Relaxed structures from a DFT study of the aqueous cleavage of the Si-N bond of Si(NH2)3-N(SiH3)2 (a cluster model of silicon nitride) by acid hydrolysis with H3O⁺; 3 further explicit waters

They can include metastable forms and fragments. Learned potentials proposed many of the starting structures.

The reactants' complex (21 H, 4 N, 4 O and 3 Si atoms, charge +1, singlet), relaxed in B3LYP-D4 in a continuum of water:
32
pbc="F F F"
N -0.022 0.155 -1.29
Si 0.226 1.024 0.294
N -0.68 2.442 0.209
N -0.36 -0.145 1.407
N 1.895 1.376 0.461
Si 2.818 0.64 1.759
Si 2.689 2.53 -0.595
O -2.888 -1.158 0.595
O 0.677 -2.521 -0.847
O -1.816 -3.524 -0.318
O -2.812 0.126 -1.826
H 0.285 -0.85 -1.226
H 0.488 0.583 -2.071
H -3.015 -0.357 -0.99
H -0.381 3.298 0.67
H -2.282 -2.744 0.07
H -0.527 0.169 2.364
H 4.173 1.241 1.715
H 2.204 0.918 3.078
H 2.922 -0.828 1.582
H 4.041 2.037 -0.946
H 1.872 2.665 -1.824
H 2.82 3.859 0.052
H -3.565 -1.075 1.284
H -1.676 2.448 -0.001
H 1.048 -3.009 -1.596
H -1.034 0.141 -1.57
H 0.071 -1.072 1.425
H -1.831 -4.199 0.377
H -0.198 -2.948 -0.664
H -2.064 -0.745 0.964
H -3.077 -0.475 -2.539

The products' complex (21 H, 4 N, 4 O and 3 Si atoms, charge +1, singlet), relaxed in B3LYP-D4 in a continuum of water:
32
pbc="F F F"
N 1.073 0.034 1.646
Si -0.659 0.152 1.72
N -0.461 1.979 2.49
N -0.855 -1.624 0.975
N 0.418 -1.194 -1.881
Si 1.522 -2.515 -2.076
Si -1.063 -0.904 -2.741
O 1.708 1.345 -0.773
O -1.504 0.749 0.431
O -0.465 3.004 -0.711
O -1.553 -0.359 3.028
H 1.583 0.902 0.11
H 1.634 0.57 2.307
H -1.371 2.433 2.624
H 0.009 1.995 3.402
H -1.842 -1.861 0.837
H -0.408 -1.668 0.045
H 0.742 -3.693 -2.527
H 2.592 -2.242 -3.073
H 2.179 -2.82 -0.779
H -1.041 -1.605 -4.052
H -2.245 -1.407 -1.994
H -1.219 0.553 -2.959
H -0.811 3.153 -1.604
H 0.077 2.6 1.876
H 2.642 1.598 -0.817
H 1.503 -0.882 1.523
H -0.452 -2.368 1.554
H 0.391 2.525 -0.841
H -1.242 1.62 0.044
H -1.743 0.261 3.746
H 0.859 -0.333 -1.529

An intermediate (21 H, 4 N, 4 O and 3 Si atoms, charge +1, singlet), relaxed in B3LYP-D4 in a continuum of water:
32
pbc="F F F"
N -0.893 -1.161 0.152
Si 0.065 0.556 -0.099
N 1.153 2.186 -0.402
N 0.261 0.159 -1.772
N -1.329 1.495 0.414
Si -2.459 2.016 -0.797
Si -1.51 1.852 2.105
O 1.143 -3.344 -0.208
O 1.38 -2.23 2.276
O 2.546 -1.605 -1.772
O 1.134 0.198 1.104
H -1.217 -1.271 1.118
H -1.732 -1.223 -0.433
H 1.261 2.717 0.467
H 2.102 1.971 -0.725
H 0.534 0.871 -2.446
H -0.356 -0.516 -2.22
H -1.792 2.859 -1.824
H -3.064 0.855 -1.503
H -3.537 2.804 -0.155
H -1.523 0.604 2.913
H -0.396 2.698 2.607
H -2.788 2.573 2.314
H 1.722 -2.831 -0.826
H 0.746 2.831 -1.087
H 1.805 -0.953 -1.842
H -0.32 -1.993 -0.057
H 1.233 -4.275 -0.457
H 0.632 -2.514 2.823
H 1.322 -2.776 1.455
H 1.142 -0.681 1.559
H 2.734 -1.874 -2.684

An intermediate (21 H, 4 N, 4 O and 3 Si atoms, charge +1, singlet), relaxed in B3LYP-D4 in a continuum of water:
32
pbc="F F F"
N -2.089 -1.054 -0.61
Si -0.228 -0.485 -0.213
N -0.075 -0.058 -2.182
N 1.593 0.128 0.062
N -0.442 -0.881 1.547
Si -0.912 0.378 2.632
Si -0.146 -2.501 2.068
O 0.682 3.357 -0.821
O -0.727 1.178 -0.015
O 2.318 1.775 -2.337
O 0.402 -2.053 -0.577
H -2.431 -0.894 -1.563
H -2.199 -2.058 -0.433
H -0.111 -0.886 -2.784
H 0.804 0.423 -2.411
H 2.036 0.59 -0.747
H 1.639 0.801 0.832
H -0.985 -0.182 4.01
H -2.254 0.953 2.348
H 0.062 1.502 2.695
H -0.485 -2.594 3.517
H 1.271 -2.939 1.955
H -0.998 -3.514 1.388
H 3.248 2.042 -2.364
H -0.817 0.572 -2.499
H 1.079 3.768 -0.038
H -2.756 -0.59 0.016
H 2.189 -0.66 0.324
H -1.635 1.409 -0.252
H 0.168 2.582 -0.474
H -0.045 -2.588 -1.246
H 1.845 2.479 -1.827

An intermediate (21 H, 4 N, 4 O and 3 Si atoms, charge +1, singlet), relaxed in B3LYP-D4 in a continuum of water:
32
pbc="F F F"
N 0.649 1.178 2.195
Si 0.176 0.374 0.435
N 1.709 0.916 -0.178
N -1.267 1.291 0.427
N 0.021 -1.237 1.11
Si -1.413 -1.615 2.018
Si 1.167 -2.507 0.811
O 1.116 3.29 -1.611
O -0.193 -0.263 -1.318
O -2.023 -2.11 -1.743
O -0.382 1.606 -3.149
H 1.479 0.732 2.599
H -0.094 1.074 2.894
H 2.099 0.412 -0.973
H 2.459 1.141 0.473
H -1.91 1.295 -0.359
H -1.527 1.964 1.14
H -1.646 -0.625 3.101
H -1.207 -2.952 2.632
H -2.637 -1.675 1.18
H 0.499 -3.702 0.231
H 2.202 -2.035 -0.136
H 1.837 -2.945 2.065
H 1.399 2.517 -1.05
H 1.933 3.636 -2
H 0.07 1.381 -3.976
H -0.91 -0.955 -1.435
H -0.28 0.416 -2.061
H -1.622 -2.99 -1.656
H -2.734 -2.1 -1.081
H 0.852 2.182 2.138
H 0.177 2.307 -2.723

An intermediate (21 H, 4 N, 4 O and 3 Si atoms, charge +1, singlet), relaxed in B3LYP-D4 in a continuum of water:
32
pbc="F F F"
N 0.569 -0.171 1.751
Si 0.23 1.042 0.26
N 1.358 2.356 1.22
N 1.828 0.279 -0.53
N -0.812 -0.33 -0.672
Si -1.133 0.117 -2.39
Si -2.308 -0.853 0.171
O 0.923 -2.265 -1.001
O 0.156 2.1 -1.093
O 0.483 -3.06 1.399
O -1.143 1.599 1.125
H -0.054 0.058 2.531
H 0.449 -1.191 1.581
H 2.345 2.384 0.942
H 1.348 2.262 2.241
H 2.097 0.8 -1.369
H 2.651 0.28 0.082
H -1.87 -1.051 -2.942
H 0.134 0.253 -3.129
H -2.019 1.29 -2.493
H -2.694 -2.15 -0.435
H -3.381 0.131 -0.079
H -2.067 -1.053 1.61
H 0.639 -2.888 0.407
H 0.987 3.291 1.025
H 0.789 -2.779 -1.809
H 1.522 -0.085 2.122
H 1.677 -0.723 -0.82
H -0.373 -3.508 1.457
H -0.467 2.837 -1.045
H -1.697 2.256 0.683
H -0.168 -1.228 -0.801

An intermediate (21 H, 4 N, 4 O and 3 Si atoms, charge +1, singlet), relaxed in B3LYP-D4 in a continuum of water:
32
pbc="F F F"
N 0.658 -0.346 1.762
Si 0.172 1.019 0.417
N 1.247 2.334 1.455
N 1.623 0.485 -0.525
N -0.992 -0.387 -0.489
Si -1.207 -0.065 -2.25
Si -2.548 -0.659 0.386
O 1.836 -1.953 -1.751
O -0.245 2.184 -0.787
O 0.415 -2.937 0.315
O -1.181 1.34 1.47
H 0.06 -0.286 2.59
H 0.585 -1.312 1.407
H 2.166 2.002 1.765
H 0.756 2.67 2.289
H 1.852 1.145 -1.269
H 2.47 0.394 0.037
H -2.29 0.926 -2.403
H -1.652 -1.35 -2.843
H 0.044 0.351 -2.9
H -3.197 -1.779 -0.35
H -3.436 0.51 0.272
H -2.294 -1.12 1.761
H -0.193 -3.65 0.072
H 1.424 3.154 0.867
H 2.784 -2.146 -1.805
H 1.623 -0.249 2.094
H 1.77 -1.036 -1.321
H 0.982 -2.772 -0.482
H -1.074 2.665 -0.671
H -1.668 2.157 1.304
H -0.489 -1.29 -0.415
